Relaxed structures from a DFT study of these cases:
- an O vacancy with added S near the interface of amorphous HfO2 on amorphous InGa3Zn2O8
- an O vacancy near the interface of amorphous HfO2 on amorphous InGa3Zn2O8

They can include metastable forms and reference structures, such as a clean host or a free molecule. Learned potentials proposed many of the starting structures, and made any amorphous part.

A periodic cell (Ga30Hf40In10O159SZn20, charge +4), relaxed in HSE06:
260
Lattice="11 0 0 0 11 0 0 0 25.96" pbc="T T T"
Ga 0.886 4.865 0.194
O 0.609 1.295 0.39
Ga 1.836 9.312 0.561
O 4.532 5.731 0.691
O 0.665 7.915 0.728
O 4.329 10.965 0.667
O 10.257 5.821 0.923
O 3.496 8.445 0.917
Zn 4.763 1.886 0.981
In 9.748 2.407 1.116
O 7.674 9.937 1.33
Zn 7.271 0.833 1.721
O 1.834 5.483 1.698
O 7.221 5.856 1.663
Zn 7.109 7.944 1.808
In 9.755 9.825 1.867
O 0.991 10.301 1.917
Ga 1.395 1.255 2.128
O 6.214 2.596 2.14
Zn 5.742 4.566 2.05
Ga 4.518 9.749 2.109
O 3.145 1.993 2.163
Ga 0.503 6.756 2.264
O 9.105 7.793 2.321
O 0.599 2.993 2.4
O 9.325 0.839 2.499
O 8.892 3.687 2.544
Ga 8.91 5.556 2.51
In 3.465 6.749 2.451
Zn 2.631 3.812 2.689
O 5.242 8.042 2.86
O 5.775 0.02 3.007
O 1.699 7.83 3.163
O 4.258 4.884 3.341
O 3.322 10.145 3.446
O 10.587 5.754 3.539
Zn 7.548 2.841 3.612
Zn 4.062 0.987 3.665
Ga 1.488 9.64 3.705
Ga 0.191 4.04 3.887
O 1.163 0.707 4.045
O 10.306 9.621 4.029
O 8.155 6.043 4.246
In 10.087 0.773 4.51
In 9.083 7.91 4.471
Ga 6.757 10.587 4.47
O 1.922 4.273 4.572
Ga 5.499 7.808 4.699
O 7.126 8.826 4.672
O 3.511 6.874 4.844
O 8.031 0.897 4.958
O 10.26 2.918 5.012
O 6.644 3.523 5.115
Ga 3.514 5.022 5.126
O 3.718 1.885 5.27
Ga 7.24 5.166 5.528
O 1.652 9.353 5.585
O 5.902 6.382 5.747
O 5.903 0.135 6.01
In 1.945 1.125 5.965
Ga 2.804 8.052 6.031
Zn 5.104 2.828 6.132
O 9.757 7.844 6.442
O 4.606 8.633 6.352
O 10.821 0.29 6.582
Zn 0.002 9.302 6.621
Ga 7.465 1.005 6.756
Ga 10.511 3.297 6.774
O 4.116 4.476 6.821
Ga 4.767 10.302 7.137
O 1.154 2.597 7.224
O 10.553 5.065 7.225
O 7.982 5.156 7.245
Zn 5.621 7.176 7.44
O 3.074 10.977 7.428
O 6.336 2.228 7.567
O 9.153 2.257 7.578
Ga 9.186 6.537 7.586
O 2.113 7.428 7.63
Zn 1.087 5.832 7.822
O 8.317 10.698 7.824
Ga 9.928 0.574 8.227
O 7.372 7.561 8.286
In 7.744 3.53 8.56
Ga 4.298 4.594 8.708
O 0.411 9.769 8.674
O 5.788 10.274 8.672
Zn 1.889 2.405 8.901
Ga 7.463 9.332 8.857
Ga 2.207 10.262 8.886
O 4.573 6.582 9.017
Zn 5.551 1.378 9.182
O 3.834 2.82 9.218
O 10.204 6.872 9.185
O 2.358 5.385 9.306
Ga 2.827 7.337 9.394
O 6.103 4.563 9.503
O 3.451 9.1 9.579
O 2.051 0.693 10.002
O 7.232 1.98 10.033
Ga 10.714 8.634 9.986
O 9.913 0.937 10.079
O 8.923 9.254 10.136
In 6.445 6.542 10.152
O 8.93 4.117 10.381
O 0.91 2.995 10.516
Ga 9.624 5.827 10.622
O 1.346 7.758 10.632
O 6.394 8.672 10.601
Ga 4.848 9.758 10.698
Ga 1.681 4.611 10.817
O 4.947 0.585 10.853
Ga 8.294 0.853 11.006
Zn 0.542 0.454 11.144
In 3.43 1.922 11.179
O 8.222 6.775 11.236
Zn 7.255 3.482 11.344
O 3.287 4.024 11.638
O 0.111 5.26 11.605
Ga 7.976 8.725 11.704
O 0.072 9.644 11.844
In 10.233 3.033 11.903
O 5.605 6.058 12.229
O 7.869 10.615 12.278
O 4.379 9.106 12.376
O 8.224 2.102 12.483
Ga 1.099 8.128 12.482
S 5.92 4.625 12.761
O 2.889 0.945 12.88
O 0.069 1.358 12.855
O 2.149 6.311 13.031
Ga 2.948 4.591 13.324
O 10.558 7.396 13.261
Zn 5.657 7.963 13.253
O 7.532 8.24 13.409
Zn 10.246 10.538 13.41
O 1.408 3.646 13.643
O 9.659 4.172 13.597
Zn 3.411 10.163 13.602
Hf 0.165 5.538 13.749
Hf 7.434 0.863 14.103
O 6.752 4.754 14.101
O 1.983 8.712 14.059
Hf 1.687 1.609 14.313
Zn 8.861 7.592 14.545
O 3.97 5.256 14.684
O 8.92 10.794 14.85
O 5.844 2.083 14.874
Hf 3.006 7.129 14.885
O 4.866 7.923 15.026
O 0.463 10.981 15.01
O 6.07 10.586 15.132
O 8.535 2.235 15.304
O 9.715 5.988 15.281
O 3.339 2.545 15.396
Hf 8.606 4.238 15.368
O 1.363 5.858 15.42
O 2.947 10.904 15.406
Hf 5.177 3.875 15.508
O 0.693 2.308 16.037
Hf 4.666 0.755 16.237
Hf 10.016 1.098 16.164
O 7.824 7.789 16.309
Hf 6.12 8.944 16.381
Hf 1.268 9.604 16.352
O 6.903 4.675 16.528
O 2.579 7.978 16.638
O 10.769 8.023 16.691
Hf 0.058 5.991 16.926
O 9.863 4.263 16.996
Hf 2.259 3 17.213
O 4.365 3.916 17.306
O 4.736 9.972 17.45
O 10.355 10.45 17.352
O 6.042 1.366 17.657
O 5.388 7.478 17.741
Hf 9.09 8.668 17.78
O 3.543 1.591 17.893
O 1.567 4.747 17.92
O 7.455 9.873 17.901
O 9.56 1.763 18.011
Hf 6.736 6.066 18.003
O 2.088 10.162 18.004
Hf 3.501 8.303 18.473
O 1.182 2.046 18.687
O 8.335 6.968 18.773
Hf 5.279 2.892 18.901
Hf 10.404 3.491 18.921
O 10.719 5.902 18.932
O 1.604 7.774 19.193
Hf 10.136 0.285 19.345
O 5.969 4.901 19.321
Hf 6.569 0.186 19.375
Hf 2.744 0.54 19.467
O 3.662 6.429 19.511
O 10.077 9.04 19.495
O 8.814 4.37 19.834
O 6.988 2.241 19.87
Hf 1.679 5.806 19.874
O 4.745 1.05 20.05
O 3.516 9.592 20.073
O 0.875 10.9 20.316
O 8.39 10.961 20.28
O 4.156 3.483 20.447
O 10.016 2.036 20.488
O 0.675 4.04 20.469
Hf 9.432 6.25 20.494
Hf 0.829 8.88 20.71
O 6.24 9.798 20.938
Hf 4.617 5.378 21.138
O 2.46 1.673 21.21
O 0.276 6.865 21.299
Hf 7.755 3.361 21.393
O 8.24 7.617 21.399
Hf 0.639 2.302 21.615
O 2.589 5.686 21.694
O 6.552 4.934 21.845
O 5.301 7.212 21.919
Hf 4.462 9.124 21.895
Hf 8.156 9.6 21.874
O 10.298 9.539 22.018
Hf 4.277 2.091 22.102
O 2.326 8.491 22.108
O 8.99 5.241 22.234
O 6.291 2.243 22.527
O 4.299 0.022 22.556
O 4.208 4.055 22.894
Hf 7.174 6.631 22.89
O 8.747 2.732 23.049
Hf 1.67 6.811 23.113
O 0.504 3.466 23.207
O 0.478 0.936 23.273
O 7.185 8.669 23.466
O 8.692 10.707 23.56
Hf 10.701 10.185 23.862
Hf 9.661 4.355 23.965
O 0.339 8.226 23.968
O 4.317 8.938 24.021
O 3.208 1.74 24.067
O 5.829 5.969 24.426
O 3.14 6.389 24.388
Hf 7.14 2.174 24.451
O 0.337 5.791 24.487
O 8.616 6.404 24.5
Hf 3.94 10.869 24.589
O 6.097 0.297 24.697
Hf 1.295 2.195 24.719
Hf 4.156 4.486 24.818
O 1.938 10.282 24.977
O 8.049 3.889 25.137
Hf 7.499 9.935 25.176
O 5.427 3.005 25.397
Hf 10.211 7.344 25.395
Hf 4.668 7.464 25.369
O 2.35 3.841 25.5
O 10.704 3.488 25.577
O 9.62 9.366 25.568
Zn 7.254 5.515 25.759
O 8.236 1.238 25.917
O 6.375 8.303 25.941

A periodic cell (Ga30Hf40In10O159SZn20, charge +3, net moment 1 μB), relaxed in HSE06:
260
Lattice="11 0 0 0 11 0 0 0 25.96" pbc="T T T"
Ga 0.883 4.87 0.195
O 0.626 1.323 0.411
Ga 1.853 9.317 0.569
O 4.543 5.741 0.692
O 0.66 7.937 0.744
O 4.367 10.971 0.681
O 10.27 5.829 0.942
O 3.517 8.452 0.924
Zn 4.782 1.893 0.993
In 9.75 2.432 1.138
O 7.682 9.949 1.325
Zn 7.296 0.844 1.742
O 1.85 5.499 1.693
O 7.243 5.855 1.666
Zn 7.12 7.953 1.808
In 9.766 9.827 1.868
O 1.01 10.312 1.922
Zn 5.774 4.561 2.011
Ga 1.416 1.269 2.136
Ga 4.563 9.762 2.126
O 3.164 2.01 2.17
O 6.23 2.599 2.174
Ga 0.519 6.763 2.273
O 9.097 7.797 2.34
O 0.623 3.022 2.426
In 3.497 6.767 2.432
O 9.351 0.844 2.498
O 8.889 3.691 2.595
Ga 8.91 5.565 2.55
Zn 2.628 3.832 2.666
O 5.3 8.056 2.861
O 5.812 0.032 3.044
O 1.724 7.836 3.165
O 4.292 4.856 3.294
O 3.35 10.178 3.44
O 10.595 5.77 3.556
Zn 4.097 1.017 3.677
Zn 7.515 2.889 3.679
Ga 1.521 9.653 3.697
Ga 0.223 4.067 3.922
O 1.193 0.728 4.04
O 10.315 9.635 4.022
O 8.148 6.057 4.29
In 10.109 0.788 4.504
In 9.093 7.926 4.49
Ga 6.782 10.614 4.524
O 1.951 4.363 4.596
Ga 5.554 7.771 4.713
O 7.145 8.846 4.736
O 3.62 6.893 4.762
O 8.058 0.94 4.981
Ga 3.625 5.029 5.05
O 10.33 2.929 5.055
O 6.65 3.58 5.216
O 3.734 1.977 5.259
O 1.702 9.341 5.559
Ga 7.352 5.194 5.681
O 5.909 6.327 5.809
O 5.915 0.236 6.028
In 1.971 1.158 5.961
Ga 2.833 8.017 5.981
Zn 5.144 2.78 6.209
O 4.62 8.669 6.302
O 9.855 7.805 6.415
O 10.894 0.283 6.526
Zn 0.08 9.267 6.614
Ga 7.527 1.087 6.805
Ga 10.537 3.295 6.831
O 3.803 4.541 6.879
Ga 4.775 10.334 7.109
O 10.968 5.03 7.226
O 1.213 2.595 7.288
O 8.309 5.109 7.282
Zn 1.861 5.176 7.349
Zn 5.522 7.223 7.447
O 3.081 10.994 7.39
Ga 9.688 6.362 7.507
O 2.157 7.203 7.473
O 9.178 2.245 7.575
O 6.378 2.274 7.659
O 8.376 10.684 7.779
Ga 10.019 0.571 8.145
O 7.172 7.638 8.363
O 0.475 9.717 8.614
O 5.782 10.323 8.641
In 7.795 3.492 8.798
Ga 4.321 4.582 8.808
Ga 7.411 9.377 8.798
Ga 2.252 10.262 8.874
Zn 2.003 2.327 8.962
O 4.502 6.588 8.996
O 10.063 7.048 9.236
Zn 5.706 1.298 9.3
O 3.931 2.784 9.271
O 2.431 5.277 9.34
Ga 2.717 7.264 9.279
O 6.128 4.651 9.375
O 3.469 9.038 9.492
O 2.214 0.648 10.032
O 10.196 0.859 9.967
O 7.527 1.653 9.978
Ga 10.774 8.704 10.016
In 6.336 6.637 10.112
O 9.19 4.112 10.227
O 8.838 9.426 10.202
O 1.049 2.926 10.576
Ga 9.662 5.851 10.562
O 1.368 7.763 10.578
Ga 8.581 0.421 10.738
O 6.37 8.765 10.716
Ga 4.733 9.714 10.752
O 4.992 0.509 10.936
Ga 1.738 4.569 10.889
Zn 0.755 0.51 11.256
In 3.619 1.971 11.297
O 8.143 6.591 11.322
O 0.178 5.351 11.531
O 3.35 4.066 11.696
In 10.272 3.118 11.761
Ga 7.912 8.809 11.791
O 0.141 9.641 11.808
S 6.365 3.122 11.912
O 5.446 6.293 12.1
O 4.226 9.133 12.429
O 8.182 10.702 12.4
Ga 1.16 8.099 12.477
Zn 7.303 5.297 12.57
O 7.288 2.158 12.697
Ga 3.924 5.458 12.668
O 2.649 0.936 12.832
O 10.759 1.372 12.765
O 2.332 6.482 12.922
O 10.574 7.377 13.198
Zn 5.576 7.988 13.253
O 1.078 3.646 13.383
O 9.411 4.3 13.353
O 7.523 8.188 13.438
Zn 10.164 10.552 13.389
Zn 3.26 10.203 13.646
Hf 0.166 5.466 13.667
Hf 1.51 1.903 14.187
O 1.893 8.672 14.187
Hf 7.346 0.793 14.263
O 6.844 4.699 14.315
O 4.072 5.261 14.507
Zn 8.952 7.617 14.586
Hf 2.989 7.066 14.932
O 0.513 0.075 14.966
O 5.733 2.037 14.992
O 8.905 10.723 14.963
O 4.85 7.916 15.061
O 9.746 5.904 15.21
O 6.038 10.547 15.196
O 8.537 2.204 15.258
Hf 8.535 4.223 15.338
O 1.365 5.784 15.343
O 3.161 2.428 15.366
Hf 5.256 3.933 15.45
O 3.074 10.635 15.529
O 0.576 2.432 15.988
Hf 10.018 1.062 16.159
Hf 4.592 0.751 16.274
O 7.825 7.751 16.31
Hf 1.329 9.61 16.28
Hf 6.11 8.894 16.439
O 10.739 7.987 16.616
O 6.915 4.545 16.703
O 2.555 7.899 16.695
Hf 0.061 5.956 16.885
O 9.809 4.313 17.05
Hf 2.225 2.992 17.165
O 4.331 3.888 17.23
O 10.412 10.437 17.354
O 4.817 9.947 17.631
O 6.024 1.339 17.674
O 5.385 7.42 17.75
Hf 9.123 8.648 17.761
O 3.514 1.601 17.899
O 1.568 4.752 17.895
O 7.498 9.858 17.886
O 9.518 1.745 17.998
Hf 6.758 6.027 18.044
O 2.118 10.126 18
Hf 3.496 8.303 18.488
O 1.137 2.027 18.639
O 8.339 6.98 18.791
Hf 5.259 2.896 18.866
Hf 10.364 3.479 18.894
O 10.726 5.934 18.915
O 1.599 7.771 19.216
Hf 6.517 0.147 19.335
Hf 10.102 0.273 19.331
O 5.922 4.901 19.357
Hf 2.712 0.525 19.458
O 3.649 6.427 19.526
O 10.081 9.034 19.493
O 8.792 4.383 19.835
O 6.949 2.235 19.87
Hf 1.666 5.799 19.859
O 4.71 1.036 20.047
O 3.432 9.586 20.127
O 0.843 10.914 20.313
O 8.35 10.944 20.266
O 4.141 3.47 20.435
O 0.646 4.03 20.447
O 9.979 2.028 20.484
Hf 9.44 6.258 20.483
Hf 0.847 8.889 20.705
O 6.205 9.768 20.93
Hf 4.605 5.366 21.133
O 2.431 1.673 21.209
O 0.275 6.869 21.306
Hf 7.736 3.345 21.377
O 8.231 7.617 21.396
Hf 0.61 2.3 21.602
O 2.57 5.666 21.692
O 6.547 4.925 21.851
O 5.286 7.201 21.93
Hf 4.443 9.118 21.906
Hf 8.135 9.597 21.858
O 10.283 9.535 22.012
Hf 4.268 2.079 22.075
O 2.312 8.483 22.145
O 8.988 5.256 22.239
O 6.278 2.238 22.535
O 4.292 0.023 22.565
O 4.2 4.042 22.89
Hf 7.171 6.625 22.879
O 8.738 2.733 23.043
Hf 1.659 6.8 23.104
O 0.492 3.463 23.203
O 0.465 0.934 23.282
O 7.17 8.669 23.462
O 8.678 10.705 23.555
Hf 10.68 10.181 23.847
Hf 9.656 4.357 23.952
O 0.335 8.226 23.977
O 4.319 8.949 24.033
O 3.205 1.745 24.076
O 5.829 5.965 24.426
O 3.142 6.387 24.386
Hf 7.142 2.182 24.45
O 0.332 5.791 24.493
O 8.616 6.423 24.504
Hf 3.949 10.883 24.598
O 6.106 0.304 24.7
Hf 1.293 2.195 24.717
Hf 4.153 4.485 24.805
O 1.959 10.296 24.996
O 8.042 3.906 25.125
Hf 7.496 9.928 25.17
O 5.431 3.015 25.417
Hf 10.214 7.347 25.402
Hf 4.675 7.464 25.358
O 2.346 3.848 25.498
O 10.695 3.495 25.582
O 9.614 9.369 25.567
Zn 7.266 5.54 25.756
O 8.241 1.271 25.931
O 6.387 8.293 25.94

A periodic cell (Ga30Hf40In10O159SZn20, charge +2), relaxed in HSE06:
260
Lattice="11 0 0 0 11 0 0 0 25.96" pbc="T T T"
Ga 0.886 4.873 0.19
O 0.633 1.328 0.419
Ga 1.852 9.317 0.57
O 4.546 5.741 0.687
O 0.663 7.935 0.739
O 4.365 10.971 0.679
O 10.271 5.829 0.943
O 3.517 8.45 0.92
Zn 4.782 1.892 0.997
In 9.755 2.435 1.147
O 7.681 9.95 1.322
Zn 7.299 0.848 1.736
O 1.849 5.498 1.69
O 7.243 5.853 1.668
Zn 7.121 7.952 1.811
In 9.761 9.827 1.875
O 1.004 10.309 1.922
Zn 5.779 4.556 2.013
Ga 1.414 1.268 2.147
Ga 4.563 9.762 2.123
O 3.163 2.007 2.174
O 6.234 2.596 2.169
Ga 0.513 6.759 2.271
O 9.097 7.795 2.345
O 0.621 3.021 2.437
In 3.495 6.766 2.428
O 9.352 0.845 2.503
O 8.883 3.688 2.602
Ga 8.905 5.561 2.563
Zn 2.624 3.83 2.667
O 5.301 8.057 2.856
O 5.809 0.031 3.035
O 1.716 7.836 3.157
O 4.291 4.85 3.282
O 3.345 10.173 3.434
O 10.594 5.764 3.558
Zn 4.092 1.008 3.688
Zn 7.512 2.875 3.692
Ga 1.514 9.653 3.699
Ga 0.225 4.065 3.938
O 1.19 0.723 4.045
O 10.302 9.636 4.023
O 8.145 6.055 4.297
In 10.105 0.784 4.52
In 9.092 7.922 4.504
Ga 6.781 10.615 4.515
O 1.955 4.371 4.593
O 3.616 6.89 4.74
Ga 5.55 7.774 4.711
O 7.145 8.846 4.722
O 8.048 0.95 4.976
Ga 3.639 5.03 5.042
O 10.338 2.92 5.067
O 6.624 3.591 5.202
O 3.722 1.977 5.258
O 1.683 9.326 5.55
Ga 7.346 5.189 5.691
O 5.901 6.327 5.8
O 5.899 0.229 6.004
In 1.959 1.174 5.976
Ga 2.821 8.006 5.966
Zn 5.122 2.799 6.222
O 4.607 8.66 6.282
O 9.846 7.801 6.429
O 10.899 0.287 6.54
Zn 0.079 9.259 6.637
Ga 7.505 1.072 6.81
Ga 10.526 3.291 6.851
O 3.814 4.528 6.858
Ga 4.763 10.325 7.092
O 10.955 5.033 7.201
O 1.221 2.618 7.304
Zn 1.852 5.141 7.317
O 8.309 5.09 7.279
O 2.14 7.184 7.444
Zn 5.499 7.205 7.447
O 3.066 10.978 7.377
Ga 9.672 6.352 7.523
O 9.169 2.242 7.584
O 6.358 2.262 7.645
O 8.384 10.656 7.735
Ga 9.997 0.573 8.156
O 7.155 7.635 8.345
O 0.471 9.686 8.616
O 5.788 10.306 8.599
In 7.755 3.462 8.836
Ga 4.307 4.574 8.811
Ga 7.411 9.372 8.779
Ga 2.241 10.261 8.877
Zn 2.025 2.303 8.988
O 4.465 6.584 8.992
Zn 5.697 1.272 9.303
O 3.938 2.778 9.271
O 6.127 4.697 9.278
O 2.389 5.262 9.286
O 10.029 7.019 9.261
Ga 2.682 7.248 9.258
O 3.45 9.017 9.47
O 7.533 1.583 9.895
O 2.227 0.639 10.034
O 10.193 0.821 9.977
Ga 10.758 8.69 10.026
In 6.314 6.641 10.096
O 8.827 9.396 10.193
O 9.122 4.096 10.276
O 0.961 2.926 10.524
Ga 9.604 5.838 10.603
O 1.352 7.742 10.575
O 6.347 8.758 10.71
Ga 8.566 0.429 10.753
Ga 1.679 4.553 10.829
Ga 4.692 9.674 10.753
O 4.983 0.448 10.903
Zn 0.78 0.527 11.257
In 3.769 2.02 11.372
O 8.07 6.537 11.353
O 0.147 5.335 11.53
O 3.308 4.122 11.602
In 10.242 3.105 11.766
Ga 7.883 8.829 11.788
O 0.157 9.643 11.812
O 5.363 6.331 12.077
S 6.034 3.133 12.187
O 4.174 9.106 12.429
O 8.213 10.684 12.399
Zn 7.08 5.251 12.54
Ga 1.148 8.097 12.483
O 7.17 2.096 12.71
Ga 3.871 5.441 12.662
O 2.675 0.949 12.821
O 10.78 1.374 12.777
O 2.296 6.487 12.95
O 10.559 7.356 13.173
Zn 5.554 7.99 13.252
O 1.183 3.669 13.361
O 9.531 4.222 13.443
O 7.491 8.213 13.434
Zn 10.159 10.547 13.377
Zn 3.256 10.217 13.649
Hf 0.222 5.459 13.671
Hf 1.513 1.914 14.16
O 1.876 8.671 14.21
Hf 7.349 0.842 14.278
O 6.982 4.923 14.406
O 4.089 5.282 14.496
Zn 8.901 7.55 14.534
Hf 3.009 7.079 14.939
O 8.944 10.75 14.949
O 0.56 0.089 14.994
O 5.771 2.068 15.055
O 4.865 7.932 15.074
O 9.811 5.938 15.227
O 6.039 10.573 15.216
O 8.549 2.217 15.295
O 3.145 2.325 15.378
Hf 5.369 3.993 15.387
Hf 8.621 4.24 15.354
O 1.414 5.769 15.365
O 3.141 10.568 15.549
O 0.569 2.481 15.962
Hf 10.042 1.069 16.152
Hf 4.591 0.792 16.264
O 7.835 7.764 16.307
Hf 1.354 9.613 16.276
Hf 6.124 8.918 16.445
O 10.79 8.004 16.649
O 6.962 4.509 16.743
O 2.581 7.891 16.714
Hf 0.114 5.983 16.895
Hf 2.239 3.007 17.136
O 4.377 3.882 17.148
O 9.853 4.346 17.072
O 10.416 10.448 17.364
O 6.031 1.34 17.68
O 5.401 7.422 17.742
Hf 9.145 8.654 17.746
O 4.862 9.953 17.709
O 3.531 1.637 17.91
O 1.616 4.768 17.91
O 7.527 9.87 17.883
O 9.537 1.76 18.001
Hf 6.783 6.033 18.026
O 2.141 10.137 18.003
Hf 3.521 8.314 18.493
O 1.155 2.048 18.62
Hf 5.276 2.92 18.828
O 8.365 6.981 18.783
Hf 10.389 3.486 18.894
O 10.754 5.931 18.93
O 1.613 7.773 19.218
Hf 6.494 0.134 19.314
Hf 10.084 0.277 19.33
O 5.927 4.923 19.347
Hf 2.713 0.543 19.448
O 3.669 6.447 19.54
O 10.088 9.035 19.496
O 8.81 4.39 19.843
O 6.944 2.246 19.865
Hf 1.685 5.801 19.863
O 4.707 1.036 20.051
O 3.403 9.593 20.149
O 0.836 10.934 20.303
O 8.333 10.948 20.266
O 4.157 3.477 20.414
O 9.978 2.034 20.488
O 0.665 4.027 20.458
Hf 9.456 6.267 20.479
Hf 0.867 8.905 20.691
O 6.197 9.754 20.928
Hf 4.623 5.368 21.123
O 2.434 1.679 21.211
O 0.289 6.879 21.311
Hf 7.748 3.337 21.362
O 8.232 7.62 21.391
Hf 0.611 2.298 21.605
O 2.585 5.669 21.696
O 6.564 4.923 21.843
Hf 8.133 9.598 21.849
O 5.293 7.199 21.939
Hf 4.441 9.119 21.907
O 10.287 9.543 22.006
Hf 4.282 2.078 22.05
O 9.005 5.273 22.246
O 2.311 8.489 22.16
O 6.289 2.232 22.534
O 4.299 0.025 22.566
O 4.213 4.035 22.881
Hf 7.18 6.624 22.875
O 8.746 2.734 23.039
Hf 1.658 6.803 23.097
O 0.495 3.46 23.208
O 0.467 0.932 23.287
O 7.176 8.667 23.461
O 8.676 10.705 23.551
Hf 10.676 10.179 23.841
Hf 9.659 4.356 23.949
O 0.329 8.227 23.976
O 4.323 8.951 24.036
O 3.206 1.746 24.079
Hf 7.146 2.183 24.447
O 5.831 5.96 24.422
O 3.144 6.385 24.383
O 0.332 5.793 24.492
O 8.613 6.428 24.511
Hf 3.951 10.887 24.597
O 6.111 0.304 24.705
Hf 1.297 2.193 24.72
Hf 4.157 4.481 24.794
O 1.962 10.298 24.999
O 8.04 3.91 25.117
Hf 7.496 9.922 25.166
O 5.433 3.014 25.416
Hf 10.213 7.348 25.402
Hf 4.675 7.46 25.354
O 2.349 3.85 25.494
O 10.696 3.497 25.586
O 9.612 9.369 25.567
Zn 7.265 5.542 25.757
O 8.25 1.28 25.93
O 6.389 8.287 25.94
